Relaxed point defects in AlCo3 (Pm-3m)

Each is one defect in a periodic cell, named by the atoms that it adds and removes. Nearby atoms may have rearranged, and its site needn't be the most stable one. Unless it was free, the lattice is the bulk crystal's, which may come from another functional.

One interstitial H atom (Al2Co6H, net moment 9 μB), relaxed in r2SCAN with the lattice free:
9
Lattice="-3.6145 -3.6145 0 0 3.6145 -3.6145 0 -3.6145 -3.6145" pbc="T T T"
H -1.803 -1.834 -5.406
Co -1.803 0.009 -5.406
Co -0.031 1.781 -5.406
Al -3.61 -3.641 -3.598
Co -1.803 -1.834 -3.563
Al -3.61 -0.026 -3.598
Co -1.803 1.781 -3.634
Co -3.574 -1.834 -1.791
Co -1.803 -0.062 -1.791
